Relaxed point defects in KIn5S7 (P21/m)

Each is one defect in a periodic cell, named by the atoms that it adds and removes. Nearby atoms may have rearranged, and its site needn't be the most stable one. Unless it was free, the lattice is the bulk crystal's, which may come from another functional.

One interstitial In atom (In31K6S42, charge +3), loosely relaxed in r2SCAN:
79
Lattice="-9.1435 3.907 0.0348 0 11.7209 0 3.7996 3.907 -17.1979" pbc="T T T"
In -3.8 8.736 -16.695
In -3.806 12.755 -16.684
S 0.797 16.645 -16.674
S 0.764 8.688 -16.608
S 0.75 12.736 -16.59
In -3.872 16.618 -16.556
S -5.293 14.622 -15.673
S -5.289 18.603 -15.669
S -5.208 10.743 -15.567
In -0.615 10.749 -15.595
In -0.699 6.721 -15.509
In -0.685 14.757 -15.509
S -2.248 8.806 -14.628
S -2.267 12.682 -14.632
S -2.266 16.591 -14.638
In -3.464 10.741 -13.764
K 2.922 8.895 -13.291
K -6.027 16.611 -13.299
S 0.505 6.822 -13.216
K -6.209 8.693 -13.239
S 0.444 10.752 -13.213
S 0.487 14.645 -13.209
In -0.444 4.886 -11.816
In -0.382 8.758 -11.811
In -0.359 12.711 -11.781
S -4.325 6.882 -11.491
S -4.213 10.744 -11.497
S -4.333 14.624 -11.492
In -2.96 4.895 -10.618
In -2.804 12.835 -10.472
In -2.793 8.672 -10.439
S 1.617 4.89 -10.133
S 1.648 8.774 -10.134
S 1.645 12.69 -10.138
In -5.825 6.834 -9.345
In -5.813 14.656 -9.329
In -5.98 10.748 -9.169
S -1.275 6.867 -8.669
S -1.248 10.73 -8.689
S -1.274 14.618 -8.683
S -4.296 4.89 -8.462
S -4.352 8.856 -8.477
S -4.333 12.642 -8.482
In 0.308 4.864 -7.82
In 0.312 8.808 -7.795
In 0.336 12.687 -7.82
S -7.138 6.844 -7.03
S -7.128 14.65 -7.022
S -7.199 10.742 -6.92
In -2.551 6.838 -6.461
In -2.555 10.749 -6.502
In -2.553 14.637 -6.474
S -1.125 4.877 -5.666
S -1.108 12.691 -5.662
S -1.128 8.8 -5.641
In -5.086 6.845 -5.373
In -5.079 14.646 -5.361
In -5.051 10.74 -5.312
K 0.671 2.934 -3.977
S -5.885 4.889 -3.937
K 0.637 6.823 -3.919
S -5.87 8.786 -3.896
K 0.65 10.76 -3.935
S -5.902 12.696 -3.904
S -2.97 2.933 -2.672
S -2.892 10.741 -2.568
S -2.92 6.831 -2.521
In -4.409 4.862 -1.787
In -4.37 8.805 -1.764
In -4.371 12.692 -1.825
S 0.06 1.047 -1.536
S 0.066 4.828 -1.527
S 0.148 8.788 -1.531
In -1.428 2.945 -0.704
In -1.295 6.856 -0.626
In -1.28 10.735 -0.645
S -5.926 2.962 -0.516
S -5.914 6.805 -0.525
S -5.894 10.703 -0.512

One interstitial In atom (In31K6S42, charge -1), relaxed in r2SCAN:
79
Lattice="-9.1435 3.907 0.0348 0 11.7209 0 3.7996 3.907 -17.1979" pbc="T T T"
S 0.536 8.756 -16.88
In -3.885 12.713 -16.792
S 0.688 12.669 -16.759
In -3.95 16.65 -16.653
S 0.631 16.619 -16.728
In -3.967 8.769 -16.645
S -5.33 10.798 -15.69
S -5.335 14.627 -15.703
In -0.951 10.736 -15.592
S -5.376 18.567 -15.649
In -1.035 6.776 -15.496
In -0.831 14.7 -15.525
S -2.252 12.726 -14.788
S -2.388 8.807 -14.656
In 1.887 8.823 -14.703
S -2.396 16.548 -14.603
S 0.484 6.806 -13.2
K -5.893 8.841 -13.221
S 0.466 10.784 -13.152
K -4.649 12.703 -13.23
S 0.603 14.654 -13.205
K -5.901 16.558 -13.221
In -0.316 4.832 -11.808
In -0.302 12.762 -11.778
In -0.23 8.785 -11.734
S -4.187 6.831 -11.386
S -4.117 10.696 -11.247
S -4.147 14.71 -11.231
In -2.701 8.731 -10.474
In -2.712 4.939 -10.417
In -2.666 12.71 -10.307
S 1.784 4.891 -10.114
S 1.814 8.788 -10.099
S 1.775 12.712 -10.101
In -5.721 6.849 -9.276
In -5.709 10.72 -9.217
In -5.726 14.675 -9.216
S -1.113 6.824 -8.719
S -1.098 10.755 -8.725
S -1.112 14.65 -8.703
S -4.157 4.916 -8.304
S -4.127 8.763 -8.331
S -4.176 12.694 -8.278
In 0.476 4.891 -7.793
In 0.489 8.781 -7.799
In 0.465 12.705 -7.785
S -7.052 6.851 -6.982
S -7.045 10.738 -6.968
S -7.055 14.659 -6.968
In -2.546 6.842 -6.592
In -2.533 10.736 -6.603
In -2.528 14.661 -6.575
S -1.09 4.896 -5.708
S -1.076 8.787 -5.726
S -1.091 12.696 -5.704
In -4.957 6.873 -5.231
In -4.931 14.626 -5.202
In -4.893 10.737 -5.142
S -6.051 4.885 -4.028
S -6.018 8.795 -3.955
S -6.019 12.693 -3.967
K 0.588 2.934 -3.907
K 0.608 6.841 -3.919
K 0.576 10.738 -3.906
S -3.136 2.907 -2.791
S -3.116 6.87 -2.774
S -3.106 10.761 -2.737
In -4.565 4.895 -1.97
In -4.522 8.811 -1.804
In -4.536 12.692 -1.812
S -0.077 0.959 -1.556
S -0.126 4.886 -1.599
S -0.06 8.797 -1.585
In -1.537 2.893 -0.689
S -6.143 6.834 -0.716
In -1.518 6.889 -0.71
S -6.091 10.721 -0.679
S -6.143 2.869 -0.649
In -1.528 10.726 -0.599

One interstitial In atom (In31K6S42, charge -3), loosely relaxed in r2SCAN:
79
Lattice="-9.1435 3.907 0.0348 0 11.7209 0 3.7996 3.907 -17.1979" pbc="T T T"
S 0.644 8.325 -16.692
S 0.635 13.166 -16.675
In -3.926 8.763 -16.642
In -3.98 12.733 -16.593
In -3.971 16.622 -16.605
S 0.667 16.599 -16.631
In 1.412 10.747 -15.78
S -5.317 10.73 -15.653
S -5.346 18.575 -15.649
In -0.9 6.766 -15.434
In -1.274 10.748 -15.367
In -0.914 14.717 -15.41
S -5.206 14.679 -15.27
S -2.304 16.621 -14.458
S -2.338 12.784 -14.363
S -2.312 8.695 -14.34
S 0.689 6.809 -13.23
K -5.809 8.797 -13.215
S 0.674 14.68 -13.215
K -5.79 12.595 -13.08
K -5.805 16.716 -13.065
S 0.906 10.742 -12.862
In -0.487 8.771 -12.131
In -0.394 12.715 -12.017
In -0.34 4.895 -11.934
S -4.127 6.871 -11.318
S -4.12 10.724 -11.319
S -4.148 14.653 -11.338
In -2.693 4.888 -10.443
In -2.643 8.801 -10.378
In -2.685 12.702 -10.438
S 1.791 4.889 -10.134
S 1.836 8.753 -10.1
S 1.82 12.741 -10.101
In -5.728 6.846 -9.266
In -5.731 10.759 -9.26
In -5.748 14.64 -9.286
S -1.136 6.849 -8.761
S -1.126 10.723 -8.779
S -1.114 14.66 -8.775
S -4.136 4.871 -8.336
S -4.162 8.811 -8.315
S -4.111 12.705 -8.322
In 0.482 4.895 -7.844
In 0.51 8.785 -7.844
In 0.489 12.688 -7.847
S -7.065 6.838 -6.989
S -7.058 10.736 -6.983
S -7.049 14.654 -7
In -2.547 10.746 -6.65
In -2.561 14.648 -6.668
In -2.559 6.826 -6.631
S -1.099 4.88 -5.753
S -1.097 8.787 -5.763
S -1.095 12.701 -5.77
In -4.955 6.83 -5.229
In -4.884 10.754 -5.163
In -4.879 14.63 -5.155
K 0.585 2.905 -3.961
S -6.032 4.859 -4.024
K 0.643 6.846 -3.99
S -6.028 8.798 -4.038
K 0.591 10.758 -3.976
S -6.011 12.695 -3.999
S -3.265 6.817 -2.885
S -3.157 2.898 -2.737
S -3.197 10.753 -2.714
In -4.58 4.835 -1.777
In -4.615 8.801 -1.759
In -4.573 12.7 -1.701
S -0.139 0.967 -1.603
S -0.034 4.806 -1.629
S -0.046 8.873 -1.629
In -1.467 6.836 -1.145
In -1.515 2.872 -0.623
S -6.13 6.819 -0.576
In -1.534 10.792 -0.628
S -6.161 2.895 -0.548
S -6.22 10.782 -0.482

One interstitial In atom (In31K6S42, charge +2, atomic moments summing to 0.6 μB), loosely relaxed in r2SCAN:
79
Lattice="-9.1435 3.907 0.0348 0 11.7209 0 3.7996 3.907 -17.1979" pbc="T T T"
In -3.829 8.864 -16.719
S 0.767 12.736 -16.666
In -3.825 16.57 -16.71
S 0.761 8.796 -16.643
In -3.894 12.716 -16.577
S 0.736 16.583 -16.616
S -5.283 10.725 -15.673
S -5.302 14.711 -15.683
In -0.652 6.855 -15.615
S -5.246 18.579 -15.59
In -0.742 10.875 -15.519
In -0.731 14.572 -15.515
S -2.25 8.81 -14.673
S -2.312 12.74 -14.637
S -2.259 16.621 -14.647
In -3.486 6.864 -13.773
K 2.911 5.008 -13.31
K 2.929 12.625 -13.298
K -6.035 12.724 -13.32
S 0.426 6.872 -13.198
S 0.478 10.764 -13.179
S 0.496 14.661 -13.199
In -0.383 4.881 -11.81
In -0.361 8.833 -11.777
In -0.432 12.719 -11.809
S -4.259 6.859 -11.461
S -4.344 10.738 -11.49
S -4.339 14.718 -11.482
In -2.954 12.73 -10.64
In -2.803 4.799 -10.454
In -2.811 8.939 -10.478
S 1.648 4.893 -10.131
S 1.655 8.807 -10.133
S 1.633 12.734 -10.13
In -5.819 10.772 -9.326
In -5.827 14.674 -9.329
In -5.942 6.862 -9.183
S -1.244 6.857 -8.691
S -1.253 10.731 -8.7
S -1.249 14.699 -8.69
S -4.318 4.947 -8.453
S -4.314 8.781 -8.46
S -4.275 12.727 -8.472
In 0.318 4.933 -7.802
In 0.35 8.807 -7.811
In 0.323 12.696 -7.824
S -7.123 10.766 -7.013
S -7.133 14.68 -7.02
S -7.186 6.863 -6.937
In -2.557 6.86 -6.506
In -2.568 10.754 -6.516
In -2.567 14.669 -6.514
S -1.136 4.905 -5.658
S -1.119 8.813 -5.67
S -1.133 12.714 -5.69
In -5.055 6.855 -5.315
In -5.063 10.766 -5.328
In -5.059 14.676 -5.328
K 0.644 10.772 -3.965
K 0.619 2.937 -3.922
S -5.899 4.903 -3.916
K 0.631 6.857 -3.939
S -5.922 8.808 -3.924
S -5.92 12.724 -3.939
S -2.994 10.754 -2.68
S -2.971 2.933 -2.592
S -2.926 6.862 -2.593
In -4.389 4.911 -1.779
In -4.405 8.801 -1.815
In -4.422 12.692 -1.789
S 0.019 0.973 -1.551
S 0.044 8.84 -1.563
S 0.105 4.89 -1.542
In -1.429 10.764 -0.699
S -5.965 2.933 -0.564
In -1.372 2.975 -0.613
S -5.952 6.823 -0.589
In -1.317 6.837 -0.65
S -5.955 10.796 -0.549

One interstitial In atom (In31K6S42, charge -2, atomic moments summing to 0.6 μB), loosely relaxed in r2SCAN:
79
Lattice="-9.1435 3.907 0.0348 0 11.7209 0 3.7996 3.907 -17.1979" pbc="T T T"
S 0.633 8.311 -16.721
S 0.614 13.17 -16.712
S 0.635 16.596 -16.669
In -3.929 8.756 -16.635
In -3.999 12.744 -16.587
In -3.986 16.621 -16.62
In 1.393 10.747 -15.826
S -5.317 10.726 -15.677
S -5.362 18.573 -15.675
In -0.932 6.776 -15.443
In -0.946 14.706 -15.429
In -1.28 10.738 -15.349
S -5.235 14.685 -15.294
S -2.42 12.78 -14.473
S -2.366 16.616 -14.543
S -2.386 8.689 -14.428
S 0.633 6.81 -13.216
K -5.852 8.791 -13.247
S 0.608 14.666 -13.199
K -5.825 12.596 -13.106
K -5.838 16.723 -13.092
S 0.852 10.751 -12.85
In -0.353 8.762 -11.939
In -0.264 4.889 -11.825
In -0.278 12.723 -11.825
S -4.178 14.653 -11.366
S -4.153 6.875 -11.337
S -4.144 10.722 -11.347
In -2.719 4.891 -10.51
In -2.715 12.705 -10.5
In -2.672 8.806 -10.425
S 1.785 4.888 -10.106
S 1.816 8.746 -10.08
S 1.817 12.745 -10.069
In -5.71 10.763 -9.253
In -5.73 14.637 -9.279
In -5.703 6.844 -9.241
S -1.116 6.853 -8.737
S -1.11 10.722 -8.748
S -1.092 14.649 -8.738
S -4.122 4.872 -8.366
S -4.101 12.708 -8.351
S -4.149 8.81 -8.333
In 0.473 4.89 -7.803
In 0.493 8.785 -7.808
In 0.484 12.694 -7.801
S -7.045 6.845 -6.969
S -7.041 10.736 -6.976
S -7.033 14.652 -6.992
In -2.553 6.826 -6.624
In -2.536 10.742 -6.628
In -2.549 14.652 -6.643
S -1.095 4.884 -5.72
S -1.096 8.786 -5.73
S -1.096 12.699 -5.736
In -4.937 6.832 -5.205
In -4.89 10.756 -5.169
In -4.89 14.639 -5.169
K 0.606 2.906 -3.959
S -6.017 4.862 -3.999
K 0.666 6.848 -3.993
S -6.01 8.802 -4.004
K 0.61 10.76 -3.974
S -5.994 12.701 -3.981
S -3.261 6.821 -2.883
S -3.132 2.905 -2.743
S -3.173 10.758 -2.728
In -4.565 4.828 -1.78
In -4.591 8.813 -1.765
In -4.552 12.704 -1.726
S -0.102 0.968 -1.6
S 0.006 4.805 -1.626
S -0.023 8.874 -1.637
In -1.439 6.833 -1.165
S -6.165 2.902 -0.59
In -1.501 2.871 -0.638
S -6.098 6.804 -0.596
In -1.528 10.796 -0.644
S -6.226 10.77 -0.526

One interstitial S atom (In30K6S43, charge +2), loosely relaxed in r2SCAN:
79
Lattice="-9.1435 3.907 0.0348 0 11.7209 0 3.7996 3.907 -17.1979" pbc="T T T"
In -3.904 12.643 -16.853
S 0.71 8.743 -16.71
In -3.817 16.571 -16.652
S 0.74 16.606 -16.672
In -3.826 8.779 -16.623
S 0.763 12.664 -16.608
S -5.259 10.759 -15.733
S -5.213 14.55 -15.739
S -5.249 18.544 -15.707
In -0.686 10.664 -15.51
In -0.676 14.727 -15.46
In -0.833 6.825 -15.444
S -2.25 8.816 -14.615
S -2.268 16.567 -14.612
S -2.13 12.682 -14.402
S 0.931 10.526 -13.435
K -5.491 16.537 -13.397
K -5.812 8.837 -13.309
K -5.754 12.597 -13.29
S 0.809 14.77 -13.326
S 0.592 6.813 -13.238
S -1.925 12.091 -12.444
In 0.443 12.62 -12.188
In -0.39 4.876 -11.891
In -0.377 8.812 -11.943
S -4.275 6.842 -11.378
S -4.322 14.596 -11.265
S -4.437 10.737 -11.189
In -2.846 4.878 -10.504
In -2.836 8.813 -10.527
S 1.604 4.817 -10.093
S 1.582 8.806 -10.092
In -3.061 12.706 -10.094
S 1.689 12.712 -10.067
In -5.773 6.869 -9.251
In -5.963 10.681 -9.196
In -5.9 14.652 -9.221
S -1.396 10.929 -8.9
S -1.264 6.811 -8.819
S -1.381 14.53 -8.828
S -4.28 4.885 -8.365
S -4.233 8.768 -8.342
S -4.557 12.698 -8.105
In 0.305 4.848 -7.854
In 0.355 8.72 -7.858
In 0.255 12.726 -7.781
S -7.189 6.816 -7.006
S -7.273 14.687 -6.976
S -7.213 10.677 -6.934
In -2.706 6.834 -6.695
In -2.704 10.757 -6.644
In -2.707 14.646 -6.585
S -1.218 8.819 -5.875
S -1.231 4.865 -5.82
S -1.272 12.692 -5.717
In -5.138 14.654 -5.254
In -5.062 6.829 -5.211
In -5.083 10.702 -5.23
K 0.533 2.906 -4.01
K 0.491 6.845 -4.016
K 0.5 10.718 -3.966
S -5.964 12.67 -3.862
S -5.98 4.882 -3.832
S -5.977 8.772 -3.844
S -2.917 2.888 -2.667
S -2.989 6.829 -2.602
S -2.968 10.724 -2.572
In -4.354 4.809 -1.8
In -4.362 12.718 -1.782
S -0.048 4.868 -1.688
In -4.399 8.766 -1.724
S 0.098 0.952 -1.56
S 0.06 8.75 -1.551
In -1.344 2.888 -0.672
S -5.922 2.884 -0.564
In -1.382 6.816 -0.621
In -1.334 10.727 -0.624
S -5.971 6.924 -0.465
S -5.949 10.573 -0.409

One interstitial S atom (In30K6S43, charge +4), relaxed in r2SCAN:
79
Lattice="-9.1435 3.907 0.0348 0 11.7209 0 3.7996 3.907 -17.1979" pbc="T T T"
In -3.946 8.803 -16.818
S 0.662 16.649 -16.658
S 0.695 8.824 -16.569
In -3.882 12.717 -16.628
S 0.702 12.785 -16.605
In -3.887 16.627 -16.562
S -5.228 10.716 -15.684
S -5.288 14.656 -15.664
S -5.277 18.62 -15.687
In -0.889 14.717 -15.467
In -0.876 6.842 -15.437
In -0.847 10.77 -15.431
S -2.276 12.732 -14.55
S -2.301 16.639 -14.532
S -2.168 8.803 -14.223
S 0.866 6.905 -13.395
K -5.703 8.791 -13.382
K -5.912 16.612 -13.367
S 0.727 10.88 -13.291
K -5.769 12.751 -13.315
S 0.639 14.705 -13.248
In -0.367 8.847 -12.448
In -0.577 12.757 -12.16
In 0.251 5.003 -11.926
S -4.474 6.653 -11.379
S -4.346 10.82 -11.33
S -4.24 14.665 -11.308
In -3.496 8.678 -10.534
In -2.742 12.696 -10.456
In -3.015 4.795 -10.284
S -1.038 6.171 -10.206
S 2.006 4.836 -10.065
S 1.881 8.782 -9.956
S -1.149 9.021 -9.979
S 1.697 12.626 -10.045
In -5.882 6.674 -9.152
In -5.792 14.647 -9.202
In -5.724 10.823 -9.111
S -1.295 10.848 -9.014
S -1.203 14.618 -8.877
S -4.239 8.684 -8.166
S -4.095 12.71 -8.25
S -4.232 4.944 -8.13
In 0.415 4.803 -8.02
In 0.553 12.731 -7.781
In 0.903 8.791 -7.592
S -7.175 6.878 -6.88
S -7.093 10.582 -6.923
S -6.99 14.732 -6.84
In -2.721 10.664 -6.734
In -2.596 14.592 -6.696
In -2.854 6.842 -6.405
S -1.165 5.001 -6.056
S -1.124 8.708 -6.127
S -1.141 12.565 -5.944
In -5.179 6.853 -4.968
In -4.796 14.67 -4.966
In -4.859 10.7 -4.938
K 0.357 2.96 -3.979
K 0.5 10.702 -3.951
K 0.48 6.848 -3.929
S -6.009 4.843 -3.76
S -5.938 12.704 -3.824
S -6.049 8.824 -3.713
S -3.052 2.958 -2.572
S -3.009 10.722 -2.638
S -3.023 6.865 -2.544
In -4.406 12.662 -1.715
S -0.128 0.99 -1.634
In -4.435 4.91 -1.64
In -4.426 8.821 -1.646
S -0.022 4.877 -1.529
S 0.036 8.796 -1.511
In -1.423 2.948 -0.558
In -1.389 6.847 -0.576
In -1.401 10.72 -0.598
S -6.001 10.769 -0.524
S -6.039 3.092 -0.426
S -6.018 6.803 -0.425

One interstitial S atom (In30K6S43, charge -2), loosely relaxed in r2SCAN:
79
Lattice="-9.1435 3.907 0.0348 0 11.7209 0 3.7996 3.907 -17.1979" pbc="T T T"
S 0.683 8.74 -16.82
S 0.67 12.748 -16.805
In -3.91 12.701 -16.66
In -3.885 16.611 -16.669
S 0.745 16.571 -16.728
In -3.906 8.791 -16.648
S -5.322 10.746 -15.697
In -0.923 10.742 -15.662
S -5.29 14.659 -15.702
S -5.305 18.557 -15.699
In -0.874 6.843 -15.519
In -0.882 14.644 -15.532
S -2.326 8.818 -14.691
S -2.318 12.675 -14.698
S -2.324 16.594 -14.651
S 1.001 10.726 -14.001
K -5.965 8.789 -13.319
K -5.875 12.656 -13.293
K -5.878 16.657 -13.323
S 0.545 6.848 -13.181
S 0.555 14.618 -13.201
S -0.295 10.697 -12.436
In -0.277 4.866 -11.828
S -4.28 10.755 -11.45
In -0.329 13.035 -11.457
S -4.297 14.704 -11.451
S -4.316 6.808 -11.419
In -0.312 8.361 -11.364
In -2.784 4.895 -10.586
In -2.908 8.782 -10.596
In -2.906 12.748 -10.584
S 1.794 4.881 -10.121
S 1.879 8.805 -10.069
S 1.809 12.723 -10.067
In -5.721 10.743 -9.251
In -5.738 6.846 -9.245
In -5.656 14.682 -9.199
S -0.965 6.802 -8.75
S -1.016 10.737 -8.724
S -1.052 14.691 -8.665
S -4.089 4.928 -8.376
S -4.165 8.791 -8.38
S -4.111 12.684 -8.353
In 0.504 4.878 -7.756
In 0.52 8.8 -7.75
In 0.486 12.706 -7.756
S -7.004 6.843 -6.933
S -6.997 10.741 -6.938
S -7.021 14.669 -6.908
In -2.482 6.818 -6.656
In -2.474 10.747 -6.629
In -2.44 14.667 -6.523
S -1.055 8.787 -5.702
S -1.041 12.684 -5.662
S -1.033 4.906 -5.642
In -4.847 6.843 -5.162
In -4.871 10.748 -5.206
In -4.898 14.643 -5.223
S -5.924 12.7 -3.958
K 0.681 2.923 -3.896
S -5.934 4.862 -3.943
K 0.655 6.859 -3.887
S -5.946 8.812 -3.944
K 0.65 10.729 -3.888
S -3.03 6.838 -2.766
S -3.015 10.774 -2.755
S -3.001 2.89 -2.742
In -4.423 4.852 -1.845
In -4.432 8.814 -1.842
In -4.453 12.691 -1.779
S 0.017 0.967 -1.569
S 0.001 4.87 -1.575
S -0.025 8.794 -1.566
S -6.03 2.878 -0.676
S -6.034 6.831 -0.706
S -6.034 10.759 -0.672
In -1.455 2.914 -0.635
In -1.461 6.829 -0.633
In -1.466 10.752 -0.63

One interstitial S atom (In30K6S43, charge -4), loosely relaxed in r2SCAN:
79
Lattice="-9.1435 3.907 0.0348 0 11.7209 0 3.7996 3.907 -17.1979" pbc="T T T"
S 0.736 8.857 -16.758
In -3.821 8.538 -16.713
S 0.654 12.669 -16.654
In -3.909 12.765 -16.697
S 0.771 16.508 -16.657
In -3.877 16.583 -16.598
S 3.151 7.36 -15.682
S -5.28 14.705 -15.614
S -5.276 18.463 -15.586
In -0.85 10.724 -15.467
In -0.804 14.649 -15.452
In -0.63 6.752 -15.429
S -4.358 10.209 -14.952
S -2.187 16.574 -14.468
S -2.007 8.669 -14.401
S -2.198 12.73 -14.449
S 0.694 10.734 -13.193
S 0.661 14.618 -13.194
K -5.885 16.574 -13.178
S 0.741 6.785 -13.062
K -6.007 8.64 -13.054
K -5.864 12.761 -13.052
In -0.545 8.769 -12.161
In -0.632 12.659 -12.222
In -0.54 4.85 -12.103
S -4.202 6.803 -11.329
S -4.235 10.723 -11.308
S -4.194 14.649 -11.318
In -2.728 4.873 -10.401
In -2.734 8.781 -10.442
In -2.729 12.674 -10.39
S 1.759 4.84 -10.108
S 1.773 8.783 -10.116
S 1.767 12.688 -10.126
In -5.807 6.809 -9.258
In -5.82 10.721 -9.257
In -5.81 14.647 -9.285
S -1.163 6.794 -8.817
S -1.131 10.736 -8.811
S -1.187 14.632 -8.773
S -4.181 4.876 -8.293
S -4.168 8.769 -8.32
S -4.196 12.672 -8.296
In 0.449 8.74 -7.87
In 0.447 12.705 -7.87
In 0.461 4.856 -7.838
S -7.11 6.814 -6.955
S -7.108 10.715 -6.969
S -7.118 14.63 -6.978
In -2.627 6.819 -6.711
In -2.629 10.717 -6.733
In -2.604 14.626 -6.625
S -1.146 4.87 -5.77
S -1.137 8.773 -5.811
S -1.138 12.666 -5.781
In -5.046 14.619 -5.278
In -4.866 6.822 -5.052
In -4.83 10.706 -5.024
K 0.558 2.895 -3.979
S -6.04 4.839 -3.974
K 0.536 6.863 -3.987
S -6.04 12.684 -3.983
S -6.069 8.765 -3.938
K 0.493 10.723 -3.908
S -3.132 6.85 -2.766
S -3.133 10.67 -2.766
S -3.138 2.9 -2.73
In -4.536 4.901 -1.767
In -4.5 12.626 -1.767
S -0.076 4.917 -1.697
In -4.549 8.742 -1.742
S -0.06 8.768 -1.562
S -0.064 0.972 -1.526
In -1.481 2.955 -0.826
S -6.094 6.794 -0.585
In -1.467 6.823 -0.583
S -6.041 10.739 -0.555
S -6.077 2.871 -0.547
In -1.503 10.672 -0.527

One interstitial S atom (In30K6S43, charge -1, atomic moments summing to 0.6 μB), loosely relaxed in r2SCAN:
79
Lattice="-9.1435 3.907 0.0348 0 11.7209 0 3.7996 3.907 -17.1979" pbc="T T T"
S 0.695 8.708 -16.819
S 0.685 12.774 -16.808
In -3.902 12.697 -16.655
In -3.884 16.611 -16.667
S 0.72 16.582 -16.699
In -3.904 8.789 -16.646
S -5.316 10.743 -15.696
In -0.929 10.743 -15.673
S -5.308 14.656 -15.709
S -5.304 18.557 -15.699
In -0.882 6.842 -15.527
In -0.887 14.646 -15.535
S -2.316 8.808 -14.692
S -2.313 12.68 -14.692
S -2.321 16.598 -14.648
S 0.989 10.729 -14.03
K -5.959 8.787 -13.314
K -5.869 12.645 -13.287
K -5.881 16.663 -13.32
S 0.551 6.849 -13.2
S 0.548 14.621 -13.211
S -0.318 10.721 -12.487
In -0.303 4.872 -11.857
In -0.342 13.028 -11.477
S -4.306 6.808 -11.425
In -0.327 8.411 -11.43
S -4.245 10.742 -11.448
S -4.316 14.704 -11.435
In -2.791 4.894 -10.571
In -2.907 8.762 -10.568
In -2.912 12.753 -10.569
S 1.765 4.889 -10.124
S 1.835 8.766 -10.068
S 1.791 12.732 -10.06
In -5.735 6.858 -9.26
In -5.711 10.725 -9.265
In -5.667 14.678 -9.215
S -1.032 6.798 -8.684
S -1.05 10.738 -8.72
S -1.077 14.689 -8.647
S -4.116 4.923 -8.386
S -4.17 8.785 -8.362
S -4.15 12.692 -8.362
In 0.484 4.878 -7.756
In 0.487 8.796 -7.752
In 0.461 12.703 -7.758
S -7.008 10.743 -6.962
S -7.016 14.666 -6.95
S -7.012 6.84 -6.949
In -2.454 6.815 -6.559
In -2.455 10.744 -6.598
In -2.435 14.666 -6.496
S -1.045 8.791 -5.667
S -1.026 4.894 -5.612
S -1.034 12.686 -5.649
In -4.891 10.754 -5.253
In -4.914 14.637 -5.259
In -4.893 6.845 -5.23
S -5.901 4.872 -3.965
S -5.906 8.807 -3.961
S -5.905 12.696 -3.974
K 0.704 2.92 -3.891
K 0.693 6.854 -3.886
K 0.681 10.735 -3.886
S -2.982 2.885 -2.709
S -2.993 6.836 -2.715
S -2.997 10.779 -2.72
In -4.411 4.849 -1.841
In -4.418 8.813 -1.835
In -4.446 12.692 -1.774
S 0.022 0.97 -1.568
S 0.021 4.875 -1.574
S -0.007 8.794 -1.571
S -6.015 2.884 -0.666
S -6.02 6.829 -0.709
S -6.022 10.765 -0.665
In -1.432 2.922 -0.635
In -1.433 6.832 -0.646
In -1.444 10.75 -0.632

One interstitial S atom (In30K6S43, charge -3, atomic moments summing to 0.6 μB), loosely relaxed in r2SCAN:
79
Lattice="-9.1435 3.907 0.0348 0 11.7209 0 3.7996 3.907 -17.1979" pbc="T T T"
In -3.811 8.542 -16.693
S 0.703 8.867 -16.724
In -3.907 12.773 -16.692
S 0.674 12.674 -16.649
S 0.749 16.517 -16.612
In -3.881 16.584 -16.588
S 3.129 7.376 -15.692
S -5.308 14.705 -15.634
S -5.311 18.467 -15.61
In -0.859 10.711 -15.471
In -0.817 14.658 -15.453
In -0.671 6.74 -15.417
S -4.391 10.218 -14.953
S -2.196 12.718 -14.47
S -2.218 16.578 -14.468
S -2.024 8.658 -14.409
S 0.673 10.729 -13.23
S 0.642 14.61 -13.211
K -5.895 16.57 -13.183
S 0.721 6.773 -13.113
K -5.876 12.756 -13.051
K -6.016 8.63 -13.05
In -0.537 8.761 -12.153
In -0.635 12.651 -12.215
In -0.508 4.838 -12.062
S -4.2 6.802 -11.34
S -4.235 10.716 -11.321
S -4.198 14.644 -11.323
In -2.738 4.87 -10.41
In -2.738 8.777 -10.444
In -2.739 12.668 -10.394
S 1.746 4.839 -10.11
S 1.755 8.772 -10.126
S 1.761 12.681 -10.129
In -5.795 6.803 -9.275
In -5.808 10.72 -9.273
In -5.811 14.641 -9.292
S -1.173 6.798 -8.786
S -1.159 10.73 -8.786
S -1.189 14.626 -8.758
S -4.19 4.872 -8.306
S -4.179 8.766 -8.327
S -4.21 12.673 -8.305
In 0.438 8.747 -7.878
In 0.437 12.691 -7.879
In 0.445 4.853 -7.842
S -7.099 6.81 -6.966
S -7.098 10.713 -6.979
S -7.118 14.629 -6.985
In -2.605 6.814 -6.661
In -2.602 10.718 -6.678
In -2.588 14.624 -6.603
S -1.131 4.866 -5.753
S -1.126 8.773 -5.793
S -1.122 12.669 -5.767
In -5.052 14.626 -5.315
In -4.954 6.83 -5.175
In -4.931 10.718 -5.164
K 0.585 2.9 -3.963
S -6.004 4.849 -3.979
K 0.557 6.866 -3.976
S -6.004 12.686 -3.991
S -6.023 8.776 -3.946
K 0.524 10.722 -3.911
S -3.12 2.91 -2.691
S -3.077 6.857 -2.711
S -3.073 10.683 -2.693
In -4.512 4.921 -1.764
In -4.488 12.624 -1.758
S -0.067 4.926 -1.688
In -4.516 8.752 -1.736
S -0.047 8.776 -1.552
S -0.054 0.962 -1.514
In -1.45 2.954 -0.835
S -6.079 6.803 -0.567
In -1.467 6.827 -0.6
S -6.036 2.875 -0.503
S -6.04 10.735 -0.546
In -1.49 10.678 -0.549
